Relaxed structures from a DFT study of an O vacancy near the interface of amorphous HfO2 on amorphous In3GaZn2O8

They can include metastable forms and reference structures, such as a clean host or a free molecule. Learned potentials proposed many of the starting structures, and made any amorphous part.

A periodic cell (Ga10Hf40In30O159Zn20), relaxed in HSE06:
259
Lattice="11 0 0 0 11 0 0 0 26.6804" pbc="T T T"
O 4.345 5.78 0.33
In 1.718 9.241 0.27
O 5.045 0.025 0.529
O 3.482 8.289 0.718
Ga 0.832 4.075 0.75
O 10.506 5.392 0.915
In 9.641 1.824 0.958
Zn 5.076 1.882 1.114
O 0.406 7.786 1.115
O 7.036 5.306 1.428
Zn 6.903 7.392 1.42
O 7.426 9.682 1.471
O 8.856 7.362 1.564
In 9.61 9.403 1.794
In 1.904 0.945 1.938
O 0.602 2.587 1.906
O 0.698 10.217 1.895
O 1.941 5.07 1.958
In 4.853 9.527 1.969
In 3.661 6.53 2.108
Zn 7.219 0.41 2.338
O 3.565 2.154 2.439
In 8.9 5.279 2.357
Ga 0.735 6.463 2.401
O 9.236 0.416 2.485
O 6.455 2.291 2.512
Zn 5.942 4.138 2.454
O 9.18 3.217 2.772
O 5.381 7.632 2.754
O 3.109 10.412 2.925
Zn 3.027 3.823 3.271
O 2.117 7.37 3.26
O 4.605 5.047 3.443
O 5.761 10.711 3.563
O 10.492 5.992 3.654
In 1.519 9.259 3.697
Zn 4.199 0.845 3.862
O 10.246 9.112 3.882
Zn 7.774 2.458 3.977
In 0.003 3.353 4.011
O 7.894 5.649 4.238
O 0.654 1.286 4.312
In 9.929 0.129 4.534
O 1.845 4.011 4.746
In 5.753 6.605 4.666
In 9.22 7.405 4.67
O 7.997 0.698 4.948
O 7.265 8.123 4.869
In 6.623 9.96 5.349
O 3.453 1.314 5.519
O 9.795 3.687 5.64
O 7.06 3.119 5.678
O 3.809 6.925 5.668
O 1.825 9.315 5.744
Ga 8.089 4.675 5.853
In 2.581 5.277 6.216
In 1.513 1.105 6.266
O 6.314 5.538 6.345
O 4.727 9.718 6.334
O 10.627 0.032 6.537
O 9.894 7.927 6.545
Ga 3.331 8.484 6.517
Ga 4.245 0.412 6.934
Zn 5.501 3.617 6.869
In 7.616 1.465 6.967
Zn 0.298 9.178 6.987
O 7.434 10.399 7.22
O 5.554 1.592 7.394
O 8.81 5.319 7.45
O 3.822 4.274 7.477
O 1.005 5.506 7.487
In 10.557 3.964 7.68
O 2.72 0.27 7.922
O 0.842 2.244 7.921
Ga 9.152 7.048 7.937
O 9.069 2.331 8.086
Zn 6.377 6.066 8.167
O 2.789 8.116 8.242
In 10.276 0.601 8.58
O 7.541 7.577 8.719
O 6.324 4.102 8.795
O 0.444 9.78 8.872
Zn 1.46 6.718 8.981
In 7.039 9.664 9.097
O 10.407 7.035 9.286
Zn 5.429 1.36 9.411
Zn 2.115 1.938 9.366
In 4.305 4.48 9.518
In 2.576 9.776 9.536
O 5.048 10.422 9.564
O 7.284 1.348 9.763
In 7.996 3.43 9.834
O 10.055 4.236 9.8
O 5.264 6.439 9.81
O 9.016 10.085 9.763
O 3.97 2.471 9.877
O 2.67 5.667 10.245
Ga 10.477 8.816 10.266
O 10.425 1.227 10.53
O 2.314 0.448 10.742
O 1.321 8.061 10.707
Ga 9.794 5.912 10.771
In 7.008 7.045 10.969
O 8.022 5.287 11.107
In 3.791 7.19 11.127
O 1.649 2.963 11.207
O 6.632 9.056 11.166
In 8.512 0.659 11.271
O 9.166 7.686 11.323
O 3.583 9.154 11.52
Ga 5.164 10.141 11.508
In 10.603 3.059 11.605
Zn 0.745 0.381 11.828
In 3.558 1.92 11.913
O 8.521 2.759 11.855
O 4.077 4.058 12.109
In 2.075 4.788 12.1
O 10.948 5.306 12.129
O 10.791 9.689 12.106
O 5.415 0.882 12.223
O 5.42 6.733 12.534
In 1.279 8.293 12.785
O 8.038 10.724 13.018
In 9.089 8.816 13.072
O 10.839 1.495 13.159
Ga 5.08 5.056 13.239
O 2.616 6.62 13.167
Zn 8.354 4.237 13.278
O 2.622 1.022 13.57
O 5.178 9.87 13.684
O 6.482 4.069 13.823
O 1.235 3.943 13.923
O 10.662 7.466 13.868
Zn 5.824 8.06 13.948
O 7.689 7.839 14.137
Hf 6.352 0.417 14.193
Hf 10.924 5.545 14.297
Zn 3.349 10.364 14.313
Zn 9.77 0.771 14.671
Hf 1.192 2.044 14.664
O 2.193 8.769 14.662
O 4.327 5.276 14.965
O 5.184 1.913 15.099
Hf 3.108 6.96 15.299
O 0.473 0.004 15.434
O 8.076 0.449 15.387
Zn 8.2 6.682 15.508
O 10.406 2.548 15.57
O 4.856 7.957 15.658
Hf 5.784 3.875 15.762
O 1.421 5.927 15.796
O 9.86 5.756 16.05
O 2.441 2.364 16.235
O 5.877 10.764 16.198
O 3.114 10.698 16.287
O 7.433 2.772 16.42
O 6.95 5.394 16.406
Hf 9.198 3.807 16.535
Hf 1.363 9.735 16.647
Hf 4.335 1.19 16.852
O 7.625 7.894 17.064
Hf 5.797 8.91 17.179
Hf 7.76 0.877 17.308
O 2.467 7.786 17.261
O 4.628 3.382 17.351
O 10.763 8.221 17.352
O 0.153 4.134 17.613
Hf 0.717 6.417 17.672
O 9.453 10.671 17.679
Hf 2.034 3.308 17.914
O 9.273 2.101 18.18
O 5.932 1.249 18.336
O 8.643 4.67 18.274
Hf 9.031 8.781 18.337
Hf 7.063 6.02 18.357
O 5.304 7.374 18.426
O 4.488 9.87 18.514
O 7.208 9.992 18.511
O 1.281 10.651 18.465
O 3.36 1.863 18.681
O 2.205 5.187 18.716
O 0.903 2.124 19.112
Hf 10.495 0.557 19.21
O 5.97 4.798 19.335
Hf 3.623 8.132 19.395
Hf 5.238 2.981 19.453
Hf 10.085 3.68 19.454
O 10.702 5.873 19.521
O 8.34 7.18 19.506
O 1.51 7.704 19.731
O 10.027 9.464 19.982
Hf 5.888 10.673 20.022
Hf 2.498 0.662 20.092
O 6.833 2.445 20.508
O 4.517 1.02 20.727
O 9.842 1.932 20.68
Hf 1.54 5.774 20.654
O 3.627 6.555 20.671
O 2.713 9.7 20.736
O 8.755 4.485 20.768
O 5.063 9.012 20.902
O 0.633 0.175 20.992
O 0.519 3.975 21.032
Hf 9.306 6.343 21.146
O 4.297 3.677 21.157
Hf 0.704 9.066 21.186
O 7.321 10.623 21.366
O 2.3 1.905 21.719
O 0.117 6.978 21.882
Hf 7.482 3.488 21.999
Hf 0.318 2.127 22.08
O 8.049 7.609 22.102
Hf 4.398 5.484 22.243
O 6.415 5.211 22.389
O 2.261 5.632 22.551
Hf 3.903 9.131 22.601
Hf 4.155 2.137 22.657
Hf 8.214 9.523 22.661
O 1.965 8.559 22.82
O 10.23 9.4 22.79
O 4.212 0.026 23.121
O 8.864 5.375 23.09
O 6.195 2.352 23.255
O 8.901 2.614 23.266
O 4.798 7.369 23.274
O 4.042 4.04 23.644
O 0.602 0.675 23.716
O 0.428 3.242 23.809
Hf 7.271 6.591 23.808
Hf 1.355 6.87 23.835
O 8.624 10.914 24.237
O 7.286 8.651 24.261
Hf 9.726 4.21 24.544
O 3.21 1.815 24.558
Hf 7.544 1.699 24.669
Hf 10.517 10.247 24.688
O 3.751 9.201 24.847
O 6.142 0.197 24.943
O 10.937 5.911 24.91
O 5.76 5.803 25.002
O 2.816 6.312 25.052
O 0.596 8.509 25.239
Hf 4.132 0.115 25.269
Hf 1.174 1.901 25.259
O 8.037 3.514 25.464
O 8.414 6.262 25.49
Hf 3.856 4.343 25.611
Hf 4.499 7.397 25.598
Hf 7.304 9.902 26.08
O 10.853 0.573 26.185
O 10.596 3.124 26.203
O 9.305 9.158 26.214
O 2.164 3.514 26.273
Zn 6.766 4.686 26.308
O 5.268 3.191 26.409
Hf 10.028 7.113 26.366
O 2.382 0.295 26.506
O 7.968 0.97 26.615
O 6.056 8.307 26.552

A periodic cell (Ga10Hf40In30O159Zn20, charge +1, net moment 1 μB), relaxed in HSE06:
259
Lattice="11 0 0 0 11 0 0 0 26.6804" pbc="T T T"
O 4.379 5.759 0.34
In 1.745 9.241 0.306
O 5.089 10.991 0.525
O 3.507 8.27 0.727
Ga 0.84 4.069 0.757
O 10.51 5.373 0.9
In 9.647 1.816 0.961
Zn 5.085 1.859 1.105
O 0.446 7.751 1.115
O 7.039 5.291 1.426
Zn 6.924 7.385 1.441
O 7.463 9.661 1.478
O 8.881 7.344 1.558
In 9.643 9.385 1.813
O 0.596 2.584 1.896
O 0.724 10.18 1.929
In 1.881 0.932 2.012
O 1.954 5.046 1.979
In 4.857 9.506 1.983
In 3.686 6.502 2.117
In 8.909 5.264 2.34
Zn 7.246 0.378 2.353
O 3.566 2.143 2.416
Ga 0.764 6.451 2.419
O 9.265 0.399 2.481
O 6.442 2.253 2.519
Zn 5.962 4.114 2.47
O 9.173 3.203 2.753
O 5.401 7.612 2.766
O 3.13 10.393 2.959
Zn 3.036 3.794 3.292
O 2.153 7.335 3.289
O 4.614 5.019 3.46
O 5.787 10.674 3.567
O 10.521 5.929 3.657
Zn 4.264 0.863 3.814
In 1.578 9.222 3.775
Zn 7.794 2.42 3.949
O 10.293 9.074 3.904
In 10.993 3.39 3.982
O 7.909 5.623 4.224
O 0.681 1.306 4.274
In 9.982 0.106 4.524
In 5.776 6.568 4.665
In 9.254 7.373 4.681
O 1.857 3.927 4.797
O 8.034 0.65 4.921
O 7.287 8.065 4.91
In 6.644 9.907 5.34
O 3.499 1.355 5.459
O 7.077 3.077 5.647
O 9.806 3.696 5.646
Ga 8.092 4.647 5.832
O 3.874 6.875 5.761
O 1.892 9.157 5.838
In 1.544 1.298 6.218
In 2.602 5.248 6.21
O 6.318 5.463 6.332
O 4.754 9.702 6.383
O 10.727 0.053 6.531
O 9.899 7.942 6.562
Ga 3.414 8.42 6.624
Zn 5.496 3.574 6.808
Ga 4.258 0.426 6.852
In 7.632 1.416 6.897
Zn 0.321 9.179 6.975
O 7.465 10.362 7.209
O 5.578 1.563 7.393
O 3.807 4.177 7.463
O 8.786 5.332 7.451
O 1.013 5.54 7.467
In 10.556 4.005 7.65
O 2.734 0.395 7.86
O 0.844 2.318 7.931
Ga 9.118 7.079 7.933
O 9.079 2.284 8.044
Zn 6.466 6.018 8.135
In 10.325 0.561 8.55
O 2.982 8.101 8.454
O 7.521 7.587 8.746
O 6.353 4.036 8.772
O 0.535 9.734 8.9
Zn 1.371 6.663 9
In 7.028 9.698 9.087
O 10.356 7.008 9.3
Zn 5.41 1.337 9.385
Zn 2.128 2.064 9.366
In 2.653 9.979 9.436
In 4.347 4.458 9.467
O 4.936 10.413 9.605
O 7.277 1.172 9.735
In 8.038 3.28 9.659
O 5.311 6.397 9.736
O 9.067 10.008 9.73
O 9.998 4.237 9.802
O 4.006 2.486 9.932
O 2.693 5.607 10.199
Ga 10.514 8.764 10.268
O 10.393 1.215 10.495
In 3.708 7.382 10.582
O 2.306 0.534 10.736
Ga 9.729 5.898 10.791
O 1.275 7.828 10.766
In 6.938 7.098 11.008
O 7.912 5.279 11.1
In 8.53 0.513 11.241
O 1.627 3.02 11.176
O 6.597 9.124 11.154
O 9.111 7.641 11.346
In 10.592 3.036 11.569
O 3.477 9.157 11.558
Ga 5.093 10.156 11.557
Zn 0.734 0.373 11.793
O 8.481 2.674 11.756
In 3.553 1.948 11.949
O 10.82 9.664 12.043
In 2.054 4.829 12.059
O 4.022 4.044 12.23
O 10.772 5.202 12.216
O 5.428 0.913 12.257
O 5.182 6.813 12.457
Zn 7.653 4.098 12.606
In 1.368 8.351 12.774
O 10.829 1.505 13.109
In 9.109 8.763 13.101
O 8.126 10.707 13.079
Ga 4.884 5.208 13.3
O 2.199 6.464 13.458
O 2.603 1.009 13.569
O 5.15 9.892 13.662
O 6.425 4.374 13.907
O 10.677 7.597 13.919
Zn 5.728 8.066 13.891
O 1.234 3.925 13.954
O 7.59 7.719 13.973
Hf 6.333 0.432 14.22
Hf 0.166 5.695 14.287
Zn 3.346 10.385 14.344
Zn 9.733 0.7 14.586
Hf 1.172 2.04 14.652
O 2.227 8.783 14.695
O 4.21 5.312 15.044
O 5.21 1.962 15.109
O 9.42 5.258 15.178
O 8.039 0.521 15.406
Zn 7.97 6.622 15.443
Hf 3.065 7.011 15.421
O 0.44 10.969 15.391
O 10.359 2.445 15.52
O 4.852 7.977 15.663
Hf 5.722 3.937 15.837
O 1.299 6.055 15.985
O 2.42 2.356 16.23
O 5.827 10.764 16.173
O 3.087 10.725 16.303
O 7.423 2.866 16.433
Hf 9.264 3.73 16.541
O 6.729 5.522 16.49
Hf 1.329 9.794 16.66
Hf 4.312 1.206 16.859
O 7.67 7.932 17.017
Hf 5.812 8.925 17.182
Hf 7.759 0.925 17.328
O 4.546 3.425 17.376
O 2.553 7.842 17.355
O 10.78 8.228 17.381
O 0.164 4.163 17.57
O 9.46 10.727 17.692
Hf 2.05 3.33 17.909
Hf 0.885 6.58 17.93
O 8.762 4.864 18.127
O 9.251 2.163 18.199
O 5.923 1.289 18.313
Hf 9.033 8.82 18.343
Hf 7.09 6.057 18.409
O 5.362 7.421 18.481
O 4.521 9.9 18.524
O 7.216 10.036 18.491
O 1.263 10.711 18.463
O 3.347 1.854 18.68
O 2.254 5.162 18.811
O 0.891 2.188 19.119
Hf 10.492 0.6 19.239
O 6.026 4.772 19.329
Hf 5.228 2.992 19.486
Hf 10.126 3.745 19.454
O 8.378 7.246 19.531
Hf 3.693 8.173 19.463
O 10.75 5.895 19.576
O 1.548 7.687 19.736
O 10.066 9.492 19.972
Hf 5.906 10.718 20.034
Hf 2.497 0.692 20.125
O 6.83 2.415 20.506
O 4.516 1.044 20.734
O 9.84 1.992 20.684
O 8.697 4.536 20.659
O 3.657 6.587 20.737
O 2.708 9.724 20.74
Hf 1.582 5.755 20.762
O 5.076 9.056 20.922
O 0.626 0.205 21.01
O 0.496 4.006 21.078
O 4.301 3.703 21.173
Hf 9.33 6.353 21.178
Hf 0.707 9.093 21.223
O 7.354 10.614 21.355
O 2.297 1.935 21.739
O 0.157 6.99 21.906
Hf 7.532 3.476 21.981
Hf 0.301 2.137 22.126
O 8.075 7.609 22.121
Hf 4.444 5.497 22.299
O 6.454 5.197 22.393
O 2.297 5.629 22.622
Hf 3.921 9.14 22.642
Hf 4.166 2.151 22.683
Hf 8.227 9.528 22.679
O 1.987 8.575 22.833
O 10.249 9.403 22.791
O 8.902 5.343 23.046
O 4.215 0.041 23.129
O 6.226 2.354 23.228
O 8.946 2.607 23.252
O 4.836 7.379 23.29
O 0.605 0.68 23.731
O 4.077 4.038 23.667
O 0.46 3.252 23.83
Hf 7.301 6.58 23.822
Hf 1.383 6.894 23.891
O 8.647 10.915 24.234
O 7.306 8.643 24.272
O 3.228 1.822 24.574
Hf 9.749 4.216 24.562
Hf 7.56 1.692 24.663
Hf 10.531 10.244 24.715
O 6.158 0.196 24.931
O 10.964 5.912 24.916
O 3.788 9.198 24.853
O 5.785 5.8 25.001
O 2.841 6.32 25.086
Hf 4.149 0.117 25.288
Hf 1.193 1.89 25.286
O 0.624 8.512 25.255
O 8.04 3.513 25.438
O 8.461 6.223 25.463
Hf 3.865 4.33 25.635
Hf 4.533 7.392 25.62
Hf 7.314 9.903 26.098
O 10.874 0.552 26.205
O 10.599 3.104 26.196
O 9.318 9.144 26.211
O 2.168 3.517 26.278
Zn 6.767 4.658 26.314
O 5.282 3.163 26.396
Hf 10.05 7.109 26.38
O 2.405 0.289 26.52
O 7.981 0.966 26.605
O 6.088 8.29 26.563
